Relaxed structures from a DFT study of an adatom of Bi on free-standing monolayer 2H-WSe2

They can include metastable forms and reference structures, such as a clean host or a free molecule. Learned potentials proposed many of the starting structures, and made any amorphous part.

A slab (BiSe162W81, net moment 3 μB), relaxed in r2SCAN+rVV10:
244
Lattice="29.6926 0 0 -14.8463 25.7145 0 0 0 19" pbc="T T F"
Se 0 1.903 6.258
Se 3.299 1.906 6.254
Se 6.598 1.905 6.254
Se 9.897 1.905 6.256
Se 13.197 1.905 6.256
Se 16.496 1.905 6.256
Se 19.795 1.905 6.255
Se 23.094 1.905 6.254
Se 26.394 1.906 6.254
Se -1.649 4.761 6.257
Se 1.649 4.761 6.257
Se 4.948 4.763 6.255
Se 8.248 4.762 6.256
Se 11.547 4.762 6.256
Se 14.846 4.762 6.256
Se 18.145 4.762 6.256
Se 21.445 4.762 6.256
Se 24.744 4.763 6.255
Se -3.299 7.619 6.256
Se 0 7.619 6.257
Se 3.299 7.619 6.256
Se 6.598 7.619 6.256
Se 9.898 7.619 6.256
Se 13.197 7.619 6.256
Se 16.496 7.619 6.256
Se 19.795 7.619 6.256
Se 23.094 7.619 6.256
Se -4.949 10.476 6.256
Se -1.65 10.476 6.256
Se 1.65 10.476 6.256
Se 4.949 10.476 6.256
Se 8.248 10.476 6.256
Se 11.547 10.476 6.256
Se 14.846 10.476 6.256
Se 18.145 10.476 6.256
Se 21.445 10.476 6.256
Se -6.598 13.334 6.256
Se -3.299 13.334 6.256
Se 0 13.334 6.256
Se 3.299 13.334 6.256
Se 6.598 13.334 6.256
Se 9.897 13.334 6.256
Se 13.197 13.334 6.255
Se 16.496 13.334 6.255
Se 19.795 13.334 6.256
Se -8.248 16.191 6.256
Se -4.949 16.191 6.256
Se -1.65 16.191 6.256
Se 1.65 16.191 6.256
Se 4.949 16.191 6.256
Se 8.248 16.191 6.256
Se 11.546 16.191 6.255
Se 14.846 16.191 6.254
Se 18.146 16.191 6.255
Se -9.898 19.049 6.257
Se -6.598 19.048 6.257
Se -3.299 19.048 6.256
Se 0 19.048 6.256
Se 3.299 19.048 6.256
Se 6.598 19.048 6.257
Se 9.898 19.049 6.257
Se 13.195 19.047 6.254
Se 16.497 19.047 6.254
Se -11.549 21.906 6.258
Se -8.249 21.905 6.257
Se -4.949 21.905 6.256
Se -1.65 21.905 6.256
Se 1.65 21.905 6.256
Se 4.949 21.905 6.256
Se 8.249 21.905 6.257
Se 11.549 21.906 6.258
Se 14.846 21.906 6.257
Se -13.198 24.761 6.257
Se -9.896 24.761 6.254
Se -6.598 24.762 6.255
Se -3.299 24.762 6.256
Se 0 24.762 6.256
Se 3.299 24.762 6.256
Se 6.598 24.761 6.255
Se 9.896 24.761 6.254
Se 13.198 24.762 6.257
W 0 -0.001 7.924
W 3.302 0.002 7.917
W 6.599 0 7.919
W 9.898 0 7.92
W 13.197 0 7.92
W 16.496 0 7.92
W 19.795 0 7.92
W 23.093 0 7.919
W 26.391 0.002 7.917
W -1.65 2.856 7.922
W 1.65 2.856 7.922
W 4.949 2.858 7.919
W 8.248 2.857 7.92
W 11.547 2.857 7.92
W 14.846 2.857 7.92
W 18.146 2.857 7.92
W 21.444 2.857 7.92
W 24.743 2.858 7.919
W -3.299 5.714 7.921
W 0 5.714 7.922
W 3.299 5.714 7.921
W 6.598 5.714 7.92
W 9.898 5.714 7.92
W 13.197 5.714 7.92
W 16.496 5.714 7.92
W 19.795 5.714 7.92
W 23.094 5.714 7.92
W -4.949 8.572 7.92
W -1.65 8.572 7.92
W 1.65 8.572 7.92
W 4.949 8.572 7.92
W 8.248 8.572 7.92
W 11.547 8.572 7.92
W 14.846 8.572 7.92
W 18.145 8.572 7.92
W 21.445 8.572 7.92
W -6.598 11.429 7.92
W -3.299 11.429 7.92
W 0 11.429 7.92
W 3.299 11.429 7.92
W 6.598 11.429 7.92
W 9.897 11.429 7.92
W 13.197 11.429 7.92
W 16.496 11.429 7.92
W 19.795 11.429 7.92
W -8.248 14.286 7.92
W -4.949 14.286 7.92
W -1.65 14.286 7.92
W 1.65 14.286 7.92
W 4.949 14.286 7.92
W 8.248 14.286 7.92
W 11.547 14.286 7.92
W 14.846 14.286 7.92
W 18.145 14.286 7.92
W -9.898 17.143 7.921
W -6.598 17.143 7.921
W -3.299 17.143 7.92
W 0 17.143 7.92
W 3.299 17.143 7.92
W 6.598 17.143 7.921
W 9.898 17.143 7.921
W 13.196 17.142 7.92
W 16.496 17.142 7.92
W -11.548 20 7.922
W -8.248 20 7.922
W -4.949 20 7.92
W -1.65 20 7.92
W 1.65 20 7.92
W 4.949 20 7.921
W 8.248 20 7.922
W 11.548 20 7.922
W 14.846 19.997 7.917
W -13.198 22.858 7.925
W -9.898 22.858 7.922
W -6.598 22.857 7.921
W -3.299 22.857 7.92
W 0 22.857 7.92
W 3.299 22.857 7.92
W 6.598 22.858 7.921
W 9.898 22.858 7.922
W 13.198 22.858 7.925
Se 0 1.905 9.589
Se 3.301 1.905 9.585
Se 6.599 1.905 9.584
Se 9.897 1.905 9.585
Se 13.197 1.905 9.585
Se 16.496 1.905 9.585
Se 19.795 1.905 9.585
Se 23.094 1.905 9.584
Se 26.391 1.905 9.585
Se -1.65 4.761 9.586
Se 1.65 4.761 9.586
Se 4.949 4.762 9.585
Se 8.248 4.762 9.585
Se 11.547 4.762 9.585
Se 14.846 4.762 9.585
Se 18.145 4.762 9.585
Se 21.445 4.762 9.585
Se 24.743 4.762 9.585
Se -3.299 7.619 9.585
Se 0 7.619 9.586
Se 3.299 7.619 9.585
Se 6.598 7.619 9.585
Se 9.898 7.619 9.585
Se 13.197 7.619 9.585
Se 16.496 7.619 9.585
Se 19.795 7.619 9.585
Se 23.094 7.619 9.585
Se -4.949 10.476 9.585
Se -1.65 10.476 9.585
Se 1.65 10.476 9.585
Se 4.949 10.476 9.585
Se 8.248 10.476 9.585
Se 11.547 10.476 9.585
Se 14.846 10.476 9.585
Se 18.145 10.476 9.585
Se 21.445 10.476 9.585
Se -6.598 13.334 9.585
Se -3.299 13.334 9.585
Se 0 13.334 9.585
Se 3.299 13.334 9.585
Se 6.598 13.334 9.585
Se 9.897 13.334 9.585
Se 13.197 13.333 9.585
Se 16.496 13.333 9.585
Se 19.795 13.334 9.585
Se -8.248 16.191 9.586
Se -4.949 16.191 9.585
Se -1.65 16.191 9.585
Se 1.65 16.191 9.585
Se 4.949 16.191 9.585
Se 8.248 16.191 9.586
Se 11.548 16.19 9.585
Se 14.846 16.19 9.584
Se 18.145 16.19 9.585
Se -9.898 19.048 9.587
Se -6.598 19.048 9.586
Se -3.299 19.048 9.585
Se 0 19.048 9.585
Se 3.299 19.048 9.585
Se 6.598 19.048 9.586
Se 9.898 19.048 9.587
Se 13.198 19.046 9.585
Se 16.495 19.046 9.585
Se -11.547 21.905 9.589
Se -8.248 21.906 9.587
Se -4.949 21.905 9.585
Se -1.65 21.905 9.585
Se 1.65 21.905 9.585
Se 4.949 21.905 9.586
Se 8.248 21.906 9.587
Se 11.547 21.905 9.589
Se 14.846 21.9 9.586
Se -13.193 24.765 9.586
Se -9.897 24.764 9.585
Se -6.598 24.763 9.585
Se -3.299 24.762 9.585
Se 0 24.762 9.585
Se 3.299 24.762 9.585
Se 6.598 24.763 9.585
Se 9.897 24.764 9.585
Se 13.192 24.765 9.586
Bi 14.839 23.796 12.746

A slab (BiSe72W36, charge -1, net moment 2 μB), relaxed in rev-vdW-DF2:
109
Lattice="19.8263 0 0 -9.9132 17.1701 0 0 0 19" pbc="T T F"
Se 0.003 1.903 6.42
Se 3.301 1.902 6.42
Se 6.606 1.909 6.414
Se 9.913 1.908 6.411
Se 13.218 1.908 6.411
Se 16.524 1.909 6.413
Se -1.651 4.77 6.419
Se 1.652 4.77 6.419
Se 4.955 4.77 6.418
Se 8.258 4.77 6.413
Se 11.565 4.77 6.412
Se 14.872 4.771 6.413
Se -3.307 7.636 6.42
Se 0.001 7.631 6.419
Se 3.303 7.631 6.418
Se 6.612 7.636 6.419
Se 9.915 7.633 6.41
Se 13.216 7.633 6.411
Se -4.967 10.499 6.425
Se -1.658 10.493 6.421
Se 1.652 10.491 6.418
Se 4.962 10.493 6.419
Se 8.272 10.499 6.423
Se 11.566 10.508 6.412
Se -6.622 13.347 6.413
Se 9.927 13.347 6.412
Se -3.307 13.355 6.412
Se 0 13.352 6.414
Se 3.304 13.352 6.413
Se 6.612 13.355 6.41
Se -8.261 16.204 6.425
Se -4.958 16.213 6.412
Se -1.653 16.215 6.413
Se 1.652 16.216 6.411
Se 4.957 16.216 6.412
Se 8.262 16.214 6.411
W 6.608 0.001 8.093
W 9.914 0 8.092
W 13.217 0 8.092
W 16.522 0.001 8.092
W -1.651 2.861 8.097
W 1.652 2.863 8.1
W 4.955 2.861 8.097
W 8.261 2.861 8.094
W 11.565 2.861 8.092
W 14.869 2.861 8.094
W -3.305 5.725 8.097
W 0.001 5.724 8.101
W 3.304 5.724 8.1
W 6.609 5.725 8.096
W 9.912 5.723 8.091
W 13.219 5.723 8.092
W -1.651 8.584 8.101
W 1.652 8.584 8.1
W 4.955 8.584 8.099
W 8.27 8.585 8.098
W 11.565 8.595 8.081
W 14.861 8.585 8.099
W -0.001 11.446 8.097
W 3.306 11.446 8.096
W -3.309 11.454 8.1
W 6.613 11.454 8.098
W 9.928 11.456 8.114
W 13.202 11.455 8.115
W -4.965 14.303 8.083
W -1.651 14.307 8.093
W 1.652 14.309 8.094
W 4.956 14.307 8.092
W 8.27 14.303 8.081
W 11.565 14.291 8.115
W -6.605 17.163 8.099
W 9.909 17.163 8.099
Se 0 1.902 9.778
Se 3.305 1.902 9.778
Se 6.609 1.906 9.776
Se 9.915 1.907 9.775
Se 13.216 1.907 9.774
Se 16.522 1.905 9.776
Se -1.654 4.768 9.778
Se 1.653 4.77 9.783
Se 4.958 4.769 9.778
Se 8.263 4.77 9.775
Se 11.565 4.77 9.771
Se 14.868 4.77 9.776
Se -3.309 7.633 9.778
Se 0.001 7.631 9.783
Se 3.304 7.631 9.782
Se 6.614 7.634 9.777
Se 9.923 7.634 9.775
Se 13.207 7.633 9.776
Se -4.959 10.494 9.786
Se -1.656 10.496 9.779
Se 1.653 10.494 9.778
Se 4.961 10.496 9.777
Se 8.263 10.494 9.785
Se 11.565 10.511 9.818
Se -6.625 13.345 9.819
Se 9.929 13.345 9.818
Se -3.311 13.362 9.777
Se -0.001 13.356 9.776
Se 3.306 13.355 9.775
Se 6.616 13.362 9.775
Se -8.261 16.213 9.786
Se -4.954 16.206 9.777
Se -1.653 16.216 9.772
Se 1.652 16.218 9.775
Se 4.957 16.216 9.771
Se 8.258 16.206 9.776
Bi 11.565 12.399 12.59

A slab (BiSe162W81, charge -1, net moment 2 μB), relaxed in r2SCAN+rVV10:
244
Lattice="29.6926 0 0 -14.8463 25.7145 0 0 0 19" pbc="T T F"
Se 0.003 1.899 6.401
Se 3.297 1.899 6.401
Se 6.597 1.906 6.396
Se 9.897 1.905 6.397
Se 13.197 1.905 6.397
Se 16.496 1.905 6.397
Se 19.795 1.905 6.397
Se 23.094 1.905 6.397
Se 26.395 1.906 6.396
Se -1.65 4.762 6.397
Se 1.65 4.763 6.398
Se 4.949 4.762 6.397
Se 8.248 4.762 6.397
Se 11.547 4.762 6.397
Se 14.846 4.762 6.397
Se 18.145 4.762 6.397
Se 21.445 4.762 6.397
Se 24.744 4.762 6.397
Se -3.299 7.619 6.397
Se 0 7.619 6.397
Se 3.299 7.619 6.397
Se 6.598 7.619 6.397
Se 9.898 7.619 6.397
Se 13.197 7.619 6.397
Se 16.496 7.619 6.397
Se 19.795 7.619 6.397
Se 23.094 7.619 6.397
Se -4.949 10.476 6.397
Se -1.65 10.476 6.397
Se 1.65 10.476 6.397
Se 4.949 10.476 6.397
Se 8.248 10.476 6.397
Se 11.547 10.476 6.397
Se 14.846 10.476 6.396
Se 18.145 10.476 6.396
Se 21.445 10.476 6.397
Se -6.598 13.334 6.399
Se -3.299 13.334 6.397
Se 0 13.334 6.397
Se 3.299 13.334 6.397
Se 6.598 13.334 6.397
Se 9.897 13.334 6.398
Se 13.195 13.335 6.396
Se 16.496 13.335 6.397
Se 19.797 13.335 6.397
Se -8.252 16.196 6.404
Se -4.949 16.191 6.399
Se -1.65 16.191 6.397
Se 1.65 16.191 6.397
Se 4.949 16.191 6.397
Se 8.248 16.191 6.399
Se 11.551 16.196 6.403
Se 14.849 16.193 6.397
Se 18.143 16.193 6.397
Se -6.605 19.048 6.404
Se -3.299 19.048 6.397
Se 0 19.048 6.397
Se 3.299 19.048 6.397
Se 6.598 19.047 6.399
Se 9.904 19.048 6.402
Se -9.907 19.053 6.411
Se 13.207 19.053 6.41
Se 16.496 19.063 6.399
Se -11.56 21.896 6.399
Se -8.251 21.905 6.397
Se -4.949 21.903 6.396
Se -1.65 21.905 6.397
Se 1.65 21.905 6.397
Se 4.949 21.905 6.397
Se 8.248 21.903 6.396
Se 11.551 21.906 6.395
Se 14.86 21.896 6.398
Se -13.197 24.75 6.409
Se -9.898 24.758 6.395
Se -6.599 24.761 6.396
Se -3.299 24.762 6.397
Se 0 24.762 6.397
Se 3.299 24.762 6.397
Se 6.598 24.762 6.396
Se 9.898 24.762 6.395
Se 13.197 24.759 6.394
W 6.598 0.001 8.059
W 9.898 0 8.06
W 13.197 0 8.062
W 16.496 0 8.062
W 19.795 0 8.062
W 23.094 0 8.06
W 26.393 0.001 8.058
W -1.649 2.857 8.062
W 1.65 2.859 8.065
W 4.948 2.857 8.062
W 8.248 2.857 8.062
W 11.547 2.857 8.062
W 14.846 2.857 8.062
W 18.146 2.857 8.062
W 21.445 2.857 8.062
W 24.744 2.857 8.062
W -3.299 5.714 8.062
W 0 5.714 8.062
W 3.299 5.714 8.062
W 6.598 5.714 8.062
W 9.898 5.714 8.062
W 13.197 5.714 8.062
W 16.496 5.714 8.062
W 19.795 5.714 8.062
W 23.094 5.714 8.062
W -4.949 8.572 8.062
W -1.65 8.572 8.062
W 1.65 8.572 8.062
W 4.949 8.572 8.062
W 8.248 8.572 8.062
W 11.547 8.572 8.062
W 14.846 8.572 8.062
W 18.145 8.572 8.062
W 21.445 8.572 8.062
W -6.598 11.429 8.062
W -3.299 11.429 8.062
W 0 11.429 8.062
W 3.299 11.429 8.062
W 6.598 11.429 8.062
W 9.897 11.429 8.062
W 13.197 11.429 8.061
W 16.496 11.428 8.06
W 19.795 11.428 8.061
W -8.248 14.287 8.064
W -4.948 14.286 8.063
W -1.65 14.286 8.062
W 1.65 14.286 8.062
W 4.949 14.286 8.062
W 8.248 14.286 8.063
W 11.547 14.287 8.063
W 14.845 14.285 8.06
W 18.146 14.285 8.061
W -6.597 17.142 8.067
W -3.299 17.143 8.062
W 0 17.143 8.062
W 3.299 17.143 8.062
W 6.598 17.143 8.063
W 9.896 17.142 8.066
W 13.206 17.143 8.067
W 19.786 17.143 8.069
W 16.496 17.154 8.053
W -8.252 20.007 8.069
W -4.95 20 8.063
W -1.65 20 8.062
W 1.65 20 8.062
W 4.949 20 8.062
W 8.249 20 8.063
W 11.552 20.008 8.066
W 14.86 20.008 8.085
W 18.131 20.007 8.086
W 16.496 22.841 8.084
W -9.906 22.852 8.053
W -6.597 22.857 8.06
W -3.299 22.857 8.062
W 0 22.857 8.062
W 3.299 22.857 8.062
W 6.598 22.858 8.061
W 9.896 22.857 8.058
W 13.206 22.852 8.051
W -11.543 25.707 8.066
W 14.842 25.707 8.065
Se 0 1.9 9.727
Se 3.3 1.9 9.727
Se 6.598 1.904 9.726
Se 9.897 1.905 9.726
Se 13.197 1.905 9.726
Se 16.496 1.905 9.726
Se 19.795 1.905 9.726
Se 23.094 1.905 9.726
Se 26.393 1.903 9.726
Se -1.65 4.762 9.726
Se 1.65 4.763 9.729
Se 4.949 4.762 9.726
Se 8.248 4.762 9.726
Se 11.547 4.762 9.726
Se 14.846 4.762 9.726
Se 18.145 4.762 9.726
Se 21.445 4.762 9.726
Se 24.744 4.762 9.726
Se -3.299 7.619 9.726
Se 0 7.619 9.726
Se 3.299 7.619 9.726
Se 6.598 7.619 9.726
Se 9.898 7.619 9.726
Se 13.197 7.619 9.726
Se 16.496 7.619 9.726
Se 19.795 7.619 9.726
Se 23.094 7.619 9.726
Se -4.949 10.476 9.726
Se -1.65 10.476 9.726
Se 1.65 10.476 9.726
Se 4.949 10.476 9.726
Se 8.248 10.476 9.726
Se 11.547 10.476 9.726
Se 14.847 10.476 9.726
Se 18.145 10.476 9.726
Se 21.445 10.476 9.726
Se -6.599 13.333 9.727
Se -3.299 13.334 9.726
Se 0 13.334 9.726
Se 3.299 13.334 9.726
Se 6.598 13.334 9.726
Se 9.898 13.333 9.727
Se 13.197 13.334 9.726
Se 16.496 13.333 9.723
Se 19.794 13.333 9.727
Se -8.252 16.192 9.73
Se -4.948 16.19 9.73
Se -1.65 16.191 9.726
Se 1.65 16.191 9.726
Se 4.949 16.191 9.726
Se 8.247 16.19 9.729
Se 11.551 16.192 9.728
Se 14.855 16.191 9.729
Se 18.136 16.191 9.73
Se -9.898 19.048 9.74
Se -3.299 19.048 9.726
Se 0 19.048 9.726
Se 3.299 19.048 9.726
Se 6.599 19.048 9.727
Se 13.197 19.048 9.738
Se -6.602 19.051 9.73
Se 9.901 19.051 9.728
Se -8.253 21.913 9.729
Se -4.949 21.906 9.727
Se -1.65 21.905 9.726
Se 1.65 21.905 9.726
Se 4.949 21.905 9.726
Se 8.249 21.906 9.726
Se 11.552 21.913 9.727
Se -13.197 24.762 9.737
Se -9.894 24.755 9.728
Se -6.598 24.762 9.722
Se -3.299 24.762 9.726
Se 0 24.762 9.726
Se 3.299 24.762 9.726
Se 6.598 24.763 9.726
Se 9.897 24.762 9.721
Se 13.193 24.754 9.727
Se 16.496 19.064 9.77
Se -11.56 21.898 9.768
Se 14.859 21.898 9.767
Bi 16.495 20.939 12.606
